Relaxed surfaces of Ho5Al2Bi2 (Cmce)

Miller indices refer to the conventional cell with roughly a = 15.7 Å, b = 8.0 Å, c = 8.0 Å. A slab's termination, or an adsorbate's site, needn't be the most stable one. Unless it was free, the lattice is the bulk crystal's, which may come from another functional.

A (100) slab (8 Al, 8 Bi and 20 Ho atoms, net moment 2.6 μB), relaxed in r2SCAN+rVV10:
36
Lattice="7.9634 0 0 0 7.9645 0 0 0 29.4652" pbc="T T F"
Bi 3.982 0 7.631
Bi 0 3.982 7.631
Ho 6.536 1.425 8.863
Ho 2.554 2.557 8.863
Ho 5.409 5.408 8.863
Ho 1.428 6.539 8.863
Ho 3.982 0 10.87
Al 0.95 0.952 10.861
Al 4.932 3.03 10.861
Ho 0 3.982 10.87
Al 3.031 4.935 10.861
Al 7.013 7.012 10.861
Ho 6.608 1.364 12.873
Ho 2.626 2.619 12.873
Ho 5.337 5.346 12.873
Ho 1.355 6.601 12.873
Bi 3.982 0 14.066
Bi 0 3.982 14.066
Bi 0 0 15.4
Bi 3.982 3.982 15.4
Ho 5.337 1.364 16.592
Ho 1.355 2.619 16.592
Ho 6.608 5.346 16.592
Ho 2.626 6.601 16.592
Ho 0 0 18.596
Al 3.031 0.952 18.604
Al 7.013 3.03 18.604
Ho 3.982 3.982 18.596
Al 0.95 4.935 18.604
Al 4.932 7.012 18.604
Ho 5.409 1.425 20.603
Ho 1.428 2.557 20.603
Ho 6.536 5.408 20.603
Ho 2.554 6.539 20.603
Bi 0 0 21.834
Bi 3.982 3.982 21.834
